Relaxed structures from a DFT study of RuAl (Pm-3m); in uniaxial strain normal to (111)

They can include metastable forms, forms that only their symmetry keeps from distorting, and reference structures, such as a clean host or a free molecule. Many lattices were held, and may come from another functional.

The crystal (RuAl), relaxed in r2SCAN with its uniaxial tensile strain held at 1.2% and no other strain:
{"group": "R-3m", "cell": {"a": 4.216, "c": 5.225}, "sites": [["Al", "3b", 0, 0, 0.5], ["Ru", "3a", 0, 0, 0]]}

The crystal (RuAl), relaxed in r2SCAN with its uniaxial tensile strain held at 3% and no other strain:
{"group": "R-3m", "cell": {"a": 4.216, "c": 5.318}, "sites": [["Al", "3b", 0, 0, 0.5], ["Ru", "3a", 0, 0, 0]]}

The crystal (RuAl), relaxed in r2SCAN with its uniaxial tensile strain held at 6% and no other strain:
{"group": "R-3m", "cell": {"a": 4.216, "c": 5.473}, "sites": [["Al", "3b", 0, 0, 0.5], ["Ru", "3a", 0, 0, 0]]}

The crystal (RuAl), relaxed in r2SCAN with its uniaxial tensile strain held at 9% and no other strain:
{"group": "R-3m", "cell": {"a": 4.216, "c": 5.628}, "sites": [["Al", "3b", 0, 0, 0.5], ["Ru", "3a", 0, 0, 0]]}

The crystal (RuAl), relaxed in r2SCAN with its uniaxial tensile strain held at 12% and no other strain:
{"group": "R-3m", "cell": {"a": 4.216, "c": 5.783}, "sites": [["Al", "3b", 0, 0, 0.5], ["Ru", "3a", 0, 0, 0]]}

The crystal (RuAl), relaxed in r2SCAN with its uniaxial tensile strain held at 15% and no other strain:
{"group": "R-3m", "cell": {"a": 4.216, "c": 5.938}, "sites": [["Al", "3b", 0, 0, 0.5], ["Ru", "3a", 0, 0, 0]]}

The crystal (RuAl), relaxed in r2SCAN with its uniaxial tensile strain held at 18% and no other strain:
{"group": "R-3m", "cell": {"a": 4.216, "c": 6.093}, "sites": [["Al", "3b", 0, 0, 0.5], ["Ru", "3a", 0, 0, 0]]}

The crystal (RuAl), relaxed in r2SCAN with its uniaxial tensile strain held at 21% and no other strain:
{"group": "R-3m", "cell": {"a": 4.216, "c": 6.247}, "sites": [["Al", "3b", 0, 0, 0.5], ["Ru", "3a", 0, 0, 0]]}

The crystal (RuAl), relaxed in r2SCAN with its uniaxial tensile strain held at 24% and no other strain:
{"group": "R-3m", "cell": {"a": 4.216, "c": 6.402}, "sites": [["Al", "3b", 0, 0, 0.5], ["Ru", "3a", 0, 0, 0]]}

The crystal (RuAl), relaxed in r2SCAN with its uniaxial tensile strain held at 27% and no other strain:
{"group": "R-3m", "cell": {"a": 4.216, "c": 6.557}, "sites": [["Al", "3b", 0, 0, 0.5], ["Ru", "3a", 0, 0, 0]]}

The crystal (RuAl), relaxed in r2SCAN with its uniaxial tensile strain held at 30% and no other strain:
{"group": "R-3m", "cell": {"a": 4.216, "c": 6.712}, "sites": [["Al", "3b", 0, 0, 0.5], ["Ru", "3a", 0, 0, 0]]}

The crystal (RuAl), relaxed in r2SCAN with its uniaxial tensile strain held at 33% and no other strain:
{"group": "R-3m", "cell": {"a": 4.216, "c": 6.867}, "sites": [["Al", "3b", 0, 0, 0.5], ["Ru", "3a", 0, 0, 0]]}

The crystal (RuAl), relaxed in r2SCAN with its uniaxial tensile strain held at 36% and no other strain:
{"group": "R-3m", "cell": {"a": 4.216, "c": 7.022}, "sites": [["Al", "3b", 0, 0, 0.5], ["Ru", "3a", 0, 0, 0]]}

The crystal (RuAl), relaxed in r2SCAN with its uniaxial tensile strain held at 39% and no other strain:
{"group": "R-3m", "cell": {"a": 4.216, "c": 7.177}, "sites": [["Al", "3b", 0, 0, 0.5], ["Ru", "3a", 0, 0, 0]]}

The crystal (RuAl), relaxed in r2SCAN with its uniaxial tensile strain held at 42% and no other strain:
{"group": "R-3m", "cell": {"a": 4.216, "c": 7.332}, "sites": [["Al", "3b", 0, 0, 0.5], ["Ru", "3a", 0, 0, 0]]}

The crystal (RuAl), relaxed in PBEsol with its uniaxial tensile strain held at 1.2% and no other strain:
{"group": "R-3m", "cell": {"a": 4.21, "c": 5.218}, "sites": [["Al", "3b", 0, 0, 0.5], ["Ru", "3a", 0, 0, 0]]}

The crystal (RuAl), relaxed in PBEsol with its uniaxial tensile strain held at 3% and no other strain:
{"group": "R-3m", "cell": {"a": 4.21, "c": 5.311}, "sites": [["Al", "3b", 0, 0, 0.5], ["Ru", "3a", 0, 0, 0]]}

The crystal (RuAl), relaxed in PBEsol with its uniaxial tensile strain held at 6% and no other strain:
{"group": "R-3m", "cell": {"a": 4.21, "c": 5.465}, "sites": [["Al", "3b", 0, 0, 0.5], ["Ru", "3a", 0, 0, 0]]}

The crystal (RuAl), relaxed in PBEsol with its uniaxial tensile strain held at 9% and no other strain:
{"group": "R-3m", "cell": {"a": 4.21, "c": 5.62}, "sites": [["Al", "3b", 0, 0, 0.5], ["Ru", "3a", 0, 0, 0]]}

The crystal (RuAl), relaxed in PBEsol with its uniaxial tensile strain held at 12% and no other strain:
{"group": "R-3m", "cell": {"a": 4.21, "c": 5.775}, "sites": [["Al", "3b", 0, 0, 0.5], ["Ru", "3a", 0, 0, 0]]}

The crystal (RuAl), relaxed in PBEsol with its uniaxial tensile strain held at 15% and no other strain:
{"group": "R-3m", "cell": {"a": 4.21, "c": 5.93}, "sites": [["Al", "3b", 0, 0, 0.5], ["Ru", "3a", 0, 0, 0]]}

The crystal (RuAl), relaxed in PBEsol with its uniaxial tensile strain held at 18% and no other strain:
{"group": "R-3m", "cell": {"a": 4.21, "c": 6.084}, "sites": [["Al", "3b", 0, 0, 0.5], ["Ru", "3a", 0, 0, 0]]}

The crystal (RuAl), relaxed in PBEsol with its uniaxial tensile strain held at 21% and no other strain:
{"group": "R-3m", "cell": {"a": 4.21, "c": 6.239}, "sites": [["Al", "3b", 0, 0, 0.5], ["Ru", "3a", 0, 0, 0]]}

The crystal (RuAl), relaxed in PBEsol with its uniaxial tensile strain held at 24% and no other strain:
{"group": "R-3m", "cell": {"a": 4.21, "c": 6.394}, "sites": [["Al", "3b", 0, 0, 0.5], ["Ru", "3a", 0, 0, 0]]}

The crystal (RuAl), relaxed in PBEsol with its uniaxial tensile strain held at 27% and no other strain:
{"group": "R-3m", "cell": {"a": 4.21, "c": 6.548}, "sites": [["Al", "3b", 0, 0, 0.5], ["Ru", "3a", 0, 0, 0]]}

The crystal (RuAl), relaxed in PBEsol with its uniaxial tensile strain held at 30% and no other strain:
{"group": "R-3m", "cell": {"a": 4.21, "c": 6.703}, "sites": [["Al", "3b", 0, 0, 0.5], ["Ru", "3a", 0, 0, 0]]}

The crystal (RuAl), relaxed in PBEsol with its uniaxial tensile strain held at 33% and no other strain:
{"group": "R-3m", "cell": {"a": 4.21, "c": 6.858}, "sites": [["Al", "3b", 0, 0, 0.5], ["Ru", "3a", 0, 0, 0]]}

The crystal (RuAl), relaxed in PBEsol with its uniaxial tensile strain held at 36% and no other strain:
{"group": "R-3m", "cell": {"a": 4.21, "c": 7.012}, "sites": [["Al", "3b", 0, 0, 0.5], ["Ru", "3a", 0, 0, 0]]}

The crystal (RuAl), relaxed in PBEsol with its uniaxial tensile strain held at 39% and no other strain:
{"group": "R-3m", "cell": {"a": 4.21, "c": 7.167}, "sites": [["Al", "3b", 0, 0, 0.5], ["Ru", "3a", 0, 0, 0]]}

The crystal (RuAl), relaxed in PBEsol with its uniaxial tensile strain held at 42% and no other strain:
{"group": "R-3m", "cell": {"a": 4.21, "c": 7.322}, "sites": [["Al", "3b", 0, 0, 0.5], ["Ru", "3a", 0, 0, 0]]}

The crystal (RuAl), relaxed in PBEsol with its uniaxial tensile strain held at 45% and no other strain:
{"group": "R-3m", "cell": {"a": 4.21, "c": 7.476}, "sites": [["Al", "3b", 0, 0, 0.5], ["Ru", "3a", 0, 0, 0]]}

The crystal (RuAl), relaxed in PBEsol with its uniaxial tensile strain held at 48% and no other strain:
{"group": "R-3m", "cell": {"a": 4.21, "c": 7.631}, "sites": [["Al", "3b", 0, 0, 0.5], ["Ru", "3a", 0, 0, 0]]}

The crystal (RuAl), relaxed in RPBE with its uniaxial tensile strain held at 1.2% and no other strain:
{"group": "R-3m", "cell": {"a": 4.272, "c": 5.294}, "sites": [["Al", "3b", 0, 0, 0.5], ["Ru", "3a", 0, 0, 0]]}

The crystal (RuAl), relaxed in RPBE with its uniaxial tensile strain held at 3% and no other strain:
{"group": "R-3m", "cell": {"a": 4.272, "c": 5.388}, "sites": [["Al", "3b", 0, 0, 0.5], ["Ru", "3a", 0, 0, 0]]}

The crystal (RuAl), relaxed in RPBE with its uniaxial tensile strain held at 6% and no other strain:
{"group": "R-3m", "cell": {"a": 4.272, "c": 5.545}, "sites": [["Al", "3b", 0, 0, 0.5], ["Ru", "3a", 0, 0, 0]]}

The crystal (RuAl), relaxed in RPBE with its uniaxial tensile strain held at 9% and no other strain:
{"group": "R-3m", "cell": {"a": 4.272, "c": 5.702}, "sites": [["Al", "3b", 0, 0, 0.5], ["Ru", "3a", 0, 0, 0]]}

The crystal (RuAl), relaxed in RPBE with its uniaxial tensile strain held at 12% and no other strain:
{"group": "R-3m", "cell": {"a": 4.272, "c": 5.859}, "sites": [["Al", "3b", 0, 0, 0.5], ["Ru", "3a", 0, 0, 0]]}

The crystal (RuAl), relaxed in RPBE with its uniaxial tensile strain held at 15% and no other strain:
{"group": "R-3m", "cell": {"a": 4.272, "c": 6.016}, "sites": [["Al", "3b", 0, 0, 0.5], ["Ru", "3a", 0, 0, 0]]}

The crystal (RuAl), relaxed in RPBE with its uniaxial tensile strain held at 18% and no other strain:
{"group": "R-3m", "cell": {"a": 4.272, "c": 6.173}, "sites": [["Al", "3b", 0, 0, 0.5], ["Ru", "3a", 0, 0, 0]]}

The crystal (RuAl), relaxed in RPBE with its uniaxial tensile strain held at 21% and no other strain:
{"group": "R-3m", "cell": {"a": 4.272, "c": 6.33}, "sites": [["Al", "3b", 0, 0, 0.5], ["Ru", "3a", 0, 0, 0]]}

The crystal (RuAl), relaxed in RPBE with its uniaxial tensile strain held at 24% and no other strain:
{"group": "R-3m", "cell": {"a": 4.272, "c": 6.487}, "sites": [["Al", "3b", 0, 0, 0.5], ["Ru", "3a", 0, 0, 0]]}

The crystal (RuAl), relaxed in RPBE with its uniaxial tensile strain held at 27% and no other strain:
{"group": "R-3m", "cell": {"a": 4.272, "c": 6.644}, "sites": [["Al", "3b", 0, 0, 0.5], ["Ru", "3a", 0, 0, 0]]}

The crystal (RuAl), relaxed in RPBE with its uniaxial tensile strain held at 30% and no other strain:
{"group": "R-3m", "cell": {"a": 4.272, "c": 6.801}, "sites": [["Al", "3b", 0, 0, 0.5], ["Ru", "3a", 0, 0, 0]]}

The crystal (RuAl), relaxed in RPBE with its uniaxial tensile strain held at 33% and no other strain:
{"group": "R-3m", "cell": {"a": 4.272, "c": 6.958}, "sites": [["Al", "3b", 0, 0, 0.5], ["Ru", "3a", 0, 0, 0]]}

The crystal (RuAl), relaxed in RPBE with its uniaxial tensile strain held at 36% and no other strain:
{"group": "R-3m", "cell": {"a": 4.272, "c": 7.115}, "sites": [["Al", "3b", 0, 0, 0.5], ["Ru", "3a", 0, 0, 0]]}

The crystal (RuAl), relaxed in RPBE with its uniaxial tensile strain held at 39% and no other strain:
{"group": "R-3m", "cell": {"a": 4.272, "c": 7.272}, "sites": [["Al", "3b", 0, 0, 0.5], ["Ru", "3a", 0, 0, 0]]}

The crystal (RuAl), relaxed in RPBE with its uniaxial tensile strain held at 42% and no other strain:
{"group": "R-3m", "cell": {"a": 4.272, "c": 7.429}, "sites": [["Al", "3b", 0, 0, 0.5], ["Ru", "3a", 0, 0, 0]]}

The crystal (RuAl), relaxed in RPBE with its uniaxial tensile strain held at 45% and no other strain:
{"group": "R-3m", "cell": {"a": 4.272, "c": 7.586}, "sites": [["Al", "3b", 0, 0, 0.5], ["Ru", "3a", 0, 0, 0]]}

The crystal (RuAl), relaxed in RPBE with its uniaxial tensile strain held at 48% and no other strain:
{"group": "R-3m", "cell": {"a": 4.272, "c": 7.743}, "sites": [["Al", "3b", 0, 0, 0.5], ["Ru", "3a", 0, 0, 0]]}
